Relaxed structures from a DFT study of a vacancy of B in BAs (F-43m)

They can include metastable forms and reference structures, such as a clean host or a free molecule. Learned potentials proposed many of the starting structures, and made any amorphous part.

A periodic cell (As128B127, charge -1, net moment 2 μB), relaxed in DD-r2SCAN (10.7% exact exchange):
255
Lattice="-9.5469 9.5469 9.5469 9.5469 -9.5469 9.5469 9.5469 9.5469 -9.5469" pbc="T T T"
As 8.35 5.969 -5.97
As 8.351 10.733 -5.971
B 9.545 4.778 -4.776
B 7.155 7.161 -4.777
B 9.546 9.542 -4.776
B 7.158 11.922 -4.774
As 8.352 3.587 -3.58
As 13.13 3.587 -3.581
As 5.962 5.969 -3.582
As 10.741 5.969 -3.582
As 8.35 8.352 -3.582
As 5.961 10.733 -3.581
As 3.584 13.126 -3.578
B 4.767 2.398 -2.389
B 9.546 2.397 -2.386
B 14.324 2.398 -2.384
B 7.156 4.778 -2.387
B 11.935 4.778 -2.386
B 4.768 7.16 -2.386
B 9.546 7.16 -2.386
B 7.156 9.542 -2.386
B 4.767 11.923 -2.384
B 2.389 14.32 -2.385
As 3.584 1.194 -1.195
As 8.349 1.21 -1.19
As 13.127 1.208 -1.195
As 17.898 1.193 -1.193
As 1.192 3.58 -1.192
As 5.961 3.587 -1.192
As 10.74 3.587 -1.192
As 3.574 5.969 -1.191
As 8.35 5.969 -1.191
As 1.19 8.353 -1.19
As 5.962 8.351 -1.191
As 3.574 10.734 -1.192
As 8.352 10.733 -1.192
As 1.193 13.127 -1.193
As 5.965 13.113 -1.195
B 9.556 0.023 -0.004
B 14.311 0.004 -0.004
B 2.387 2.385 0
B 7.158 2.399 0.001
B 11.934 2.396 0.002
B 0 4.773 0.004
B 4.768 4.776 0.003
B 9.546 4.778 0.003
B 2.382 7.159 0.005
B 7.155 7.16 0.005
B -0.002 9.547 0.004
B 4.767 9.542 0.005
B 9.545 9.542 0.003
B 2.385 11.932 0.002
B 7.157 11.925 0.002
As 1.193 1.187 1.189
As 5.97 1.194 1.19
As 10.737 1.208 1.195
As 15.509 1.193 1.192
As -1.193 3.579 1.199
As 3.577 3.58 1.197
As 8.351 3.587 1.198
As 13.128 3.585 1.196
As 1.19 5.967 1.202
As 5.959 5.968 1.201
As 10.741 5.969 1.198
As -1.192 8.354 1.202
As 3.573 8.352 1.202
As 8.35 8.351 1.198
As 1.191 10.741 1.199
As 5.963 10.735 1.196
As 3.582 13.127 1.192
As 1.194 15.516 1.189
B 2.39 -0.005 2.382
B 7.166 -0.004 2.377
B 11.928 0.004 2.379
B 16.703 -0.003 2.383
B 0.002 2.375 2.382
B 4.773 2.385 2.386
B 9.548 2.398 2.392
B 14.32 2.389 2.388
B -2.38 4.778 2.398
B 2.381 4.77 2.395
B 7.157 4.776 2.391
B 11.937 4.778 2.392
B -0.001 7.16 2.4
B 4.761 7.157 2.398
B 9.546 7.16 2.391
B 2.378 9.543 2.398
B 7.155 9.542 2.392
B -2.383 9.551 2.395
B -0.004 11.945 2.382
B 4.771 11.932 2.388
B 2.388 14.323 2.383
B -0.001 16.707 2.383
As 1.194 -1.196 3.577
As 5.972 -1.195 3.573
As 10.737 -1.193 3.572
As 15.506 -1.194 3.573
As 3.581 1.188 3.578
As 8.354 1.194 3.576
As 13.124 1.193 3.577
As -3.577 3.579 3.584
As 1.19 3.565 3.579
As 5.962 3.58 3.582
As 10.74 3.586 3.586
As -1.184 5.966 3.603
As 3.558 5.966 3.602
As 8.35 5.969 3.585
As -3.56 8.354 3.602
As 1.181 8.354 3.603
As 5.958 8.352 3.587
As 3.575 10.741 3.584
As 8.351 10.734 3.585
As -1.192 10.755 3.579
As 1.193 13.134 3.576
B 4.777 -4.77 4.771
B 14.314 -4.769 4.77
B 2.39 -2.387 4.77
B 7.163 -2.388 4.769
B 11.929 -2.386 4.769
B 4.777 -0.005 4.77
B 9.547 0 4.77
B 14.315 -0.003 4.771
B 2.388 2.378 4.772
B 7.16 2.385 4.772
B 11.934 2.389 4.774
B -4.764 4.778 4.781
B 0.01 4.751 4.779
B 4.764 4.769 4.779
B 9.546 4.777 4.778
B 2.346 7.146 4.814
B -2.348 7.174 4.814
B 7.154 7.159 4.778
B 4.762 9.543 4.781
B 9.545 9.543 4.778
B -4.767 9.551 4.779
B -0.012 9.569 4.779
B -2.39 11.943 4.772
B 2.386 11.945 4.773
B 7.157 11.932 4.774
As 8.353 -5.967 5.966
As 13.121 -5.96 5.966
As 5.97 -3.578 5.965
As 10.736 -3.579 5.965
As 3.583 -1.196 5.965
As 8.355 -1.195 5.965
As 13.121 -1.195 5.965
As 1.193 1.186 5.967
As 5.971 1.187 5.966
As 10.739 1.193 5.966
As -1.198 3.564 5.964
As 3.581 3.565 5.97
As 8.351 3.58 5.967
As 1.137 5.933 6.024
As -3.56 5.966 5.978
As 5.957 5.967 5.97
As 10.742 5.968 5.97
As -5.96 8.354 5.97
As -1.139 8.387 6.024
As 3.557 8.354 5.978
As 8.35 8.353 5.97
As 5.961 10.741 5.969
As -3.583 10.755 5.97
As 1.195 10.757 5.964
B 2.382 4.75 7.149
B -2.384 9.57 7.15
B 9.546 -7.16 7.161
B 7.163 -4.77 7.161
B 11.928 -4.77 7.16
B 4.777 -2.387 7.161
B 9.546 -2.387 7.161
B 2.388 -0.005 7.16
B 7.164 -0.004 7.16
B 11.928 -0.003 7.161
B -0.001 2.376 7.161
B 4.778 2.375 7.158
B 9.546 2.387 7.161
B -2.383 4.752 7.171
B 7.155 4.773 7.16
B -4.762 7.16 7.161
B 4.76 7.16 7.161
B 9.546 7.16 7.161
B -7.157 9.547 7.16
B 7.155 9.547 7.162
B 2.38 9.569 7.171
As -1.139 5.934 8.3
As 3.557 5.965 8.343
As -3.56 8.355 8.343
As 1.137 8.387 8.3
As 5.971 -5.961 8.355
As 3.583 -3.578 8.356
As 8.355 -3.579 8.357
As 1.194 -1.195 8.356
As 5.97 -1.195 8.356
As 3.583 1.186 8.355
As 8.353 1.193 8.355
As 1.196 3.563 8.357
As 5.961 3.579 8.352
As -5.96 5.967 8.352
As 8.35 5.968 8.351
As -8.352 8.352 8.351
As 5.957 8.354 8.352
B 7.159 -7.158 9.549
B 4.777 -0.003 9.55
B 2.386 2.375 9.548
B 7.157 2.389 9.547
B -4.766 4.77 9.542
B -0.011 4.751 9.543
B 4.762 4.778 9.54
B 9.545 4.777 9.543
B -2.348 7.148 9.508
B -7.157 7.159 9.543
B 2.346 7.173 9.508
B 7.154 7.161 9.543
B -4.764 9.543 9.54
B 9.546 9.543 9.543
B 4.777 -4.769 9.552
B 2.39 -2.386 9.551
B 7.163 -2.386 9.552
As 5.972 -3.578 10.749
As 3.586 -1.194 10.748
As 1.194 1.186 10.745
As 5.968 1.193 10.744
As -1.192 3.566 10.742
As 3.575 3.579 10.737
As 8.351 3.586 10.736
As -3.56 5.966 10.72
As 1.182 5.966 10.719
As 5.958 5.969 10.735
As -5.96 8.352 10.735
As -1.184 8.355 10.72
As 3.558 8.354 10.72
As 8.35 8.352 10.736
B 4.783 -2.383 11.945
B 2.388 -0.003 11.938
B -0.004 2.376 11.939
B 4.771 2.389 11.933
B -2.383 4.77 11.926
B 2.378 4.777 11.924
B 7.155 4.778 11.929
B -4.763 7.157 11.923
B -0.001 7.16 11.922
B 4.761 7.164 11.923
As 3.587 -3.578 13.134
As 1.194 -1.195 13.132
As 3.582 1.193 13.129
As -3.579 3.58 13.124
As 1.191 3.579 13.123
As 5.963 3.585 13.125
As -5.961 5.968 13.12
As -1.192 5.967 13.119
As 3.573 5.969 13.119
B 2.39 -2.386 14.325
B 2.385 2.389 14.319
B -0.002 4.773 14.317
As 1.193 1.193 15.514

A periodic cell (As128B127, charge -2, net moment 1 μB), relaxed in DD-r2SCAN (10.7% exact exchange):
255
Lattice="-9.5469 9.5469 9.5469 9.5469 -9.5469 9.5469 9.5469 9.5469 -9.5469" pbc="T T T"
As 8.356 8.354 -8.351
B 9.549 7.162 -7.155
B 7.16 9.549 -7.159
As 8.36 5.968 -5.956
As 5.974 8.354 -5.959
B 4.778 4.777 -4.769
B 9.559 4.782 -4.758
B 7.172 7.165 -4.76
B 4.774 9.549 -4.773
As 3.581 3.584 -3.577
As 8.36 3.584 -3.572
As 5.975 5.968 -3.573
As 10.761 5.965 -3.55
As 8.38 8.349 -3.552
As 3.582 8.354 -3.577
As 5.97 10.74 -3.579
B 4.776 2.389 -2.386
B 9.556 2.393 -2.377
B 2.388 4.776 -2.384
B 7.172 4.781 -2.375
B 11.977 4.771 -2.375
B 4.777 7.162 -2.384
B 2.385 9.543 -2.382
B 7.168 9.549 -2.381
B 4.772 11.936 -2.39
B 9.596 7.17 -2.334
As 3.58 1.192 -1.194
As 8.353 1.196 -1.192
As 13.126 1.196 -1.193
As 1.192 3.58 -1.193
As 5.972 3.579 -1.19
As 10.747 3.596 -1.184
As 15.517 3.571 -1.191
As 3.582 5.967 -1.191
As 8.379 5.964 -1.172
As 1.191 8.351 -1.19
As 5.974 8.352 -1.19
As 3.58 10.74 -1.194
As 1.193 13.128 -1.194
B 9.546 0 0.001
B 14.321 0 0
B 2.386 2.386 0
B 7.151 2.376 0.009
B 11.933 2.39 0
B 16.715 2.376 -0.009
B 4.776 4.773 0.002
B 9.551 4.767 0.044
B 14.315 4.767 -0.043
B 2.386 7.159 0
B 7.17 7.161 0.004
B -0.003 9.547 0.002
B 4.776 9.547 -0.002
B 2.386 11.934 0
B 0.003 14.324 0.002
B 2.386 16.706 0
As 3.576 -1.196 1.196
As 8.352 -1.193 1.193
As 13.128 -1.192 1.195
As 1.193 1.192 1.195
As 5.96 1.186 1.194
As 10.74 1.196 1.193
As 15.514 1.196 1.193
As 3.58 3.58 1.194
As 8.349 3.571 1.192
As 13.119 3.596 1.185
As 1.19 5.967 1.192
As 5.973 5.966 1.194
As 10.773 6.01 1.151
As 8.369 8.347 1.198
As 3.581 8.351 1.191
As 1.192 10.74 1.194
As 5.969 10.74 1.193
As -1.189 13.132 1.195
As 3.579 13.128 1.195
As 1.195 15.515 1.197
B 4.77 -2.388 2.391
B 14.324 -2.385 2.391
B 2.384 -0.001 2.391
B 7.155 -0.004 2.39
B 11.932 0.001 2.387
B -0.003 2.389 2.386
B 4.77 2.383 2.39
B 9.541 2.382 2.391
B 14.31 2.393 2.377
B 2.385 4.776 2.384
B 7.161 4.767 2.391
B 11.889 4.771 2.376
B 9.544 7.119 2.387
B -0.005 7.162 2.385
B 4.776 7.159 2.385
B 2.388 9.543 2.382
B 7.165 9.541 2.381
B 0.001 11.936 2.39
B 4.775 11.931 2.385
B -2.382 14.324 2.393
B 2.388 14.321 2.391
As 3.58 -3.581 3.589
As 13.129 -3.579 3.583
As 1.196 -1.195 3.59
As 5.966 -1.197 3.585
As 10.74 -1.193 3.581
As -1.192 1.193 3.585
As 3.578 1.192 3.585
As 8.352 1.19 3.582
As 13.126 1.196 3.58
As 1.192 3.584 3.577
As 5.965 3.579 3.581
As 10.741 3.573 3.58
As 15.506 3.584 3.573
As -1.203 5.968 3.573
As 3.58 5.968 3.578
As 8.346 5.969 3.586
As 13.105 5.965 3.551
As 10.735 8.345 3.561
As 1.191 8.354 3.578
As 5.97 8.351 3.58
As -1.198 10.74 3.579
As 3.58 10.734 3.575
As -3.579 13.128 3.582
As 1.196 13.127 3.588
B 9.548 -4.772 4.774
B 2.389 -2.386 4.787
B 7.168 -2.396 4.766
B 11.934 -2.386 4.776
B 0.004 0.001 4.784
B 4.767 -0.007 4.781
B 9.544 -0.004 4.777
B -2.391 2.391 4.77
B 2.382 2.393 4.771
B 7.157 2.383 4.776
B 11.924 2.378 4.78
B -0.006 4.777 4.769
B 4.771 4.775 4.774
B 9.543 4.768 4.771
B 14.308 4.782 4.759
B -2.4 7.165 4.76
B 2.385 7.161 4.772
B 7.151 7.151 4.782
B 11.93 7.161 4.761
B -0.001 9.549 4.773
B 4.775 9.543 4.77
B -2.384 11.938 4.777
B 2.395 11.925 4.768
B 4.777 14.315 4.777
As 8.354 -5.968 5.967
As 5.973 -3.578 5.962
As 10.739 -3.579 5.97
As 3.584 -1.202 5.987
As 8.35 -1.196 5.967
As 1.2 1.197 5.971
As 5.964 1.192 5.97
As 10.74 1.187 5.972
As -1.196 3.581 5.966
As 3.579 3.584 5.965
As 8.353 3.579 5.967
As 13.123 3.58 5.96
As -3.588 5.968 5.957
As 1.19 5.968 5.964
As 5.961 5.968 5.973
As 10.739 5.966 5.959
As -1.201 8.354 5.959
As 3.579 8.354 5.967
As 8.353 8.35 5.963
As -3.582 10.739 5.962
As 1.194 10.743 5.967
As 5.968 10.737 5.966
As 3.578 13.12 5.967
B 7.159 -4.779 7.157
B 4.776 -2.428 7.161
B 9.544 -2.388 7.163
B 2.381 0.007 7.17
B 7.154 -0.006 7.166
B -0.002 2.388 7.16
B 4.773 2.395 7.161
B 9.545 2.384 7.163
B -2.392 4.777 7.155
B 2.384 4.776 7.16
B 7.16 4.775 7.162
B 11.932 4.774 7.156
B -4.777 7.162 7.155
B -0.005 7.162 7.157
B 4.769 7.159 7.164
B 9.549 7.159 7.157
B -2.388 9.549 7.159
B 2.387 9.548 7.16
B 7.164 9.543 7.158
B 4.778 11.929 7.156
As 5.951 -1.2 8.349
As 3.586 1.203 8.349
As 8.346 -3.581 8.353
As 3.547 -3.537 8.397
As 1.263 -1.174 8.434
As -1.194 1.199 8.361
As 8.35 1.193 8.355
As -3.585 3.585 8.352
As 1.192 3.582 8.354
As 5.969 3.584 8.355
As -5.969 5.968 8.351
As -1.197 5.969 8.351
As 3.578 5.968 8.356
As 8.356 5.968 8.353
As -8.351 8.351 8.352
As -3.584 8.354 8.351
As 1.191 8.355 8.352
As 5.967 8.354 8.354
B 9.543 -4.774 9.546
B 7.149 -2.386 9.544
B 0.003 0.011 9.542
B -2.393 2.395 9.543
B 2.386 2.39 9.547
B -4.778 4.777 9.546
B -0.002 4.776 9.545
B 4.774 4.776 9.549
B -2.39 7.161 9.546
B 2.386 7.161 9.547
B 7.162 7.161 9.548
B -9.542 9.542 9.546
B -4.78 9.542 9.549
B 4.77 0.011 9.552
B 7.165 2.395 9.551
As 8.347 -5.968 10.737
As 5.941 -3.583 10.719
As 3.509 -1.175 10.661
As 8.345 -1.195 10.737
As 1.187 1.203 10.746
As 5.966 1.199 10.733
As -1.197 3.584 10.74
As 3.58 3.582 10.741
As -3.583 5.968 10.741
As 1.195 5.968 10.739
As 5.969 5.969 10.744
B 7.147 -4.766 11.922
B 4.724 -2.377 11.882
B 2.391 0.007 11.924
B 7.151 0.002 11.929
B -0.001 2.395 11.934
B 4.774 2.388 11.934
B -2.388 4.775 11.932
B 2.388 4.776 11.935
B 0.003 7.159 11.93
As 5.939 -1.198 13.099
As -1.191 1.192 13.124
As 3.572 1.197 13.124
As -3.581 3.579 13.127
As 1.194 3.584 13.13
As -1.188 5.968 13.122
B 0.005 -0.007 14.313
B 4.768 0.001 14.311
B -2.384 2.383 14.318
B 2.39 2.393 14.324
As 3.576 -1.195 15.505
As 1.194 1.192 15.51
B 2.388 -0.001 16.704
B 0.003 2.383 16.705
As -1.187 1.186 17.9

A periodic cell (As128B127, net moment 3 μB), relaxed in r2SCAN:
255
Lattice="-9.5691 9.5691 9.5691 9.5691 -9.5691 9.5691 9.5691 9.5691 -9.5691" pbc="T T T"
As 8.372 8.373 -8.373
B 9.569 7.177 -7.177
B 7.176 9.569 -7.177
As 8.373 5.981 -5.98
As 13.156 5.98 -5.98
As 5.981 8.374 -5.98
B 4.784 4.785 -4.784
B 9.568 4.784 -4.784
B 7.177 7.176 -4.784
B 4.784 9.569 -4.784
As 3.587 3.589 -3.589
As 8.373 3.588 -3.588
As 13.157 3.588 -3.588
As 5.98 5.981 -3.588
As 10.765 5.98 -3.588
As 3.588 8.373 -3.588
As 8.373 8.374 -3.588
As 5.98 10.766 -3.588
As 3.588 13.157 -3.588
B 4.782 2.394 -2.391
B 9.569 2.39 -2.392
B 14.355 2.394 -2.393
B 2.391 4.785 -2.392
B 7.176 4.784 -2.392
B 11.961 4.784 -2.392
B 4.784 7.177 -2.392
B 9.569 7.177 -2.392
B 2.391 9.568 -2.393
B 7.176 9.569 -2.392
B 4.782 11.96 -2.393
B 2.392 14.354 -2.392
As 3.588 1.196 -1.196
As 13.158 1.197 -1.194
As 1.195 3.589 -1.196
As 5.98 3.588 -1.196
As 10.764 3.588 -1.196
As 3.588 5.981 -1.196
As 8.373 5.98 -1.196
As 1.195 8.373 -1.195
As 5.98 8.373 -1.196
As 3.587 10.764 -1.195
As 1.196 13.158 -1.196
B -0.001 -0.001 0
B 4.784 -0.001 -0.001
B 14.351 -0.001 -0.001
B 2.391 2.392 0
B 7.177 2.392 -0.001
B 11.96 2.391 -0.001
B 0 4.785 0.001
B 4.784 4.785 0
B 9.569 4.784 0
B 2.392 7.177 0.001
B 7.177 7.177 0
B -0.001 9.569 0.001
B 4.784 9.569 0
B 2.392 11.961 0
B 0 14.354 0
As 3.588 -1.196 1.196
As 13.158 -1.194 1.197
As 1.196 1.195 1.196
As 5.981 1.195 1.195
As 10.766 1.197 1.197
As 15.549 1.196 1.197
As -1.197 3.588 1.197
As 3.588 3.588 1.196
As 8.373 3.588 1.196
As 13.157 3.589 1.197
As 1.195 5.981 1.197
As 5.981 5.98 1.196
As 10.764 5.981 1.196
As -1.196 8.372 1.197
As 3.588 8.373 1.197
As 8.373 8.373 1.196
As 1.195 10.765 1.197
As 5.98 10.765 1.197
As -1.198 13.158 1.196
As 3.588 13.157 1.197
As 1.196 15.55 1.196
B 4.782 -2.391 2.394
B 9.569 -2.392 2.391
B 14.355 -2.393 2.394
B 2.391 0 2.393
B 7.177 -0.001 2.392
B 11.96 -0.001 2.391
B -0.001 2.391 2.391
B 4.784 2.392 2.393
B 9.568 2.394 2.394
B 14.353 2.392 2.392
B -2.392 4.785 2.393
B 2.391 4.786 2.394
B 7.176 4.785 2.393
B 11.96 4.785 2.392
B -0.001 7.177 2.394
B 4.786 7.178 2.391
B 9.569 7.177 2.393
B -2.392 9.568 2.394
B 2.391 9.568 2.393
B 7.177 9.569 2.392
B 0 11.963 2.391
B 4.784 11.962 2.392
B -2.392 14.354 2.393
B 2.392 14.354 2.392
As 8.373 -3.588 3.588
As 13.157 -3.588 3.588
As 1.195 -1.196 3.589
As 5.98 -1.196 3.588
As 10.764 -1.197 3.588
As -1.197 1.196 3.589
As 3.588 1.196 3.588
As 8.373 1.196 3.588
As 13.157 1.196 3.589
As -3.588 3.59 3.59
As 1.197 3.588 3.588
As 5.98 3.588 3.588
As 10.765 3.589 3.589
As -1.196 5.982 3.591
As 3.588 5.979 3.588
As 8.372 5.981 3.589
As -3.59 8.375 3.588
As 1.195 8.372 3.591
As 5.98 8.373 3.589
As -1.199 10.766 3.588
As 3.587 10.764 3.59
As 8.372 10.764 3.589
As -3.589 13.158 3.588
As 1.195 13.157 3.589
B 4.784 -4.784 4.785
B 9.568 -4.785 4.785
B 2.391 -2.392 4.785
B 7.176 -2.392 4.785
B 11.961 -2.392 4.785
B 0 0 4.785
B 4.784 0 4.785
B 9.569 0 4.785
B -2.392 2.393 4.786
B 2.391 2.394 4.786
B 7.176 2.392 4.785
B 11.96 2.392 4.785
B -4.785 4.785 4.786
B 0.001 4.789 4.79
B 4.782 4.786 4.786
B 9.568 4.785 4.785
B -2.388 7.178 4.79
B 2.387 7.175 4.79
B 7.176 7.177 4.785
B -4.783 9.568 4.786
B -0.002 9.564 4.79
B 4.784 9.568 4.786
B -2.392 11.96 4.786
B 2.391 11.961 4.786
As 8.373 -5.981 5.981
As 5.98 -3.588 5.981
As 10.765 -3.588 5.98
As 3.588 -1.196 5.981
As 8.373 -1.196 5.98
As 1.195 1.197 5.981
As 5.981 1.195 5.98
As 10.764 1.196 5.981
As -1.196 3.591 5.982
As 3.589 3.588 5.979
As 8.372 3.589 5.981
As -3.587 5.982 5.982
As 1.194 5.982 5.983
As 5.979 5.981 5.981
As 10.765 5.981 5.981
As -5.981 8.372 5.981
As -1.195 8.371 5.983
As 3.585 8.372 5.982
As 8.372 8.373 5.981
As -3.59 10.766 5.979
As 1.195 10.763 5.982
As 5.98 10.765 5.981
B 9.569 -7.177 7.177
B 7.177 -4.784 7.177
B 4.784 -2.392 7.177
B 9.569 -2.392 7.177
B 2.392 0 7.177
B 7.177 -0.001 7.178
B -0.001 2.394 7.177
B 4.786 2.391 7.178
B 9.569 2.392 7.177
B -2.388 4.789 7.179
B 2.387 4.789 7.176
B 7.176 4.785 7.177
B -4.783 7.177 7.177
B 4.782 7.177 7.177
B 9.569 7.177 7.177
B -7.177 9.569 7.177
B -2.388 9.564 7.176
B 2.387 9.564 7.179
B 7.176 9.569 7.177
As 8.372 -8.373 8.373
As 5.981 -5.98 8.374
As 3.588 -3.588 8.373
As 8.373 -3.588 8.374
As 1.195 -1.196 8.373
As 5.98 -1.196 8.373
As -1.196 1.197 8.373
As 3.588 1.196 8.373
As 8.373 1.196 8.373
As -3.59 3.588 8.375
As 1.195 3.591 8.372
As 5.98 3.588 8.373
As -5.981 5.981 8.373
As -1.195 5.982 8.372
As 3.585 5.982 8.372
As 8.372 5.981 8.373
As -8.373 8.373 8.373
As -3.587 8.372 8.372
As 1.194 8.371 8.372
As 5.979 8.372 8.373
As -1.196 10.763 8.372
B 7.176 -7.177 9.569
B 4.784 -4.785 9.569
B 2.391 -2.393 9.569
B 7.176 -2.392 9.57
B -0.001 0 9.569
B 4.784 0 9.569
B -2.392 2.394 9.568
B 2.391 2.393 9.568
B 7.177 2.392 9.569
B -4.783 4.786 9.568
B -0.002 4.789 9.565
B 4.784 4.785 9.568
B -7.177 7.177 9.569
B -2.388 7.175 9.565
B 2.387 7.178 9.565
B 7.176 7.177 9.569
B 0.001 9.564 9.565
As 5.98 -3.588 10.766
As 3.587 -1.195 10.765
As 1.195 1.196 10.766
As 5.98 1.196 10.765
As -1.199 3.588 10.766
As 3.587 3.59 10.764
As -3.59 5.979 10.766
As 1.195 5.982 10.763
As 5.98 5.981 10.766
As -1.196 8.372 10.763
B 4.782 -2.393 11.96
B 2.392 0 11.962
B 0 2.391 11.963
B 4.784 2.392 11.962
B -2.392 4.786 11.96
B 2.391 4.785 11.961
As 3.588 -3.588 13.158
As 1.196 -1.196 13.158
As 3.588 1.196 13.158
As -3.589 3.588 13.158
As 1.195 3.588 13.157
B 2.392 -2.392 14.354
B 0 -0.001 14.355
B -2.392 2.392 14.354
B 2.392 2.392 14.354
As 1.196 1.196 15.55
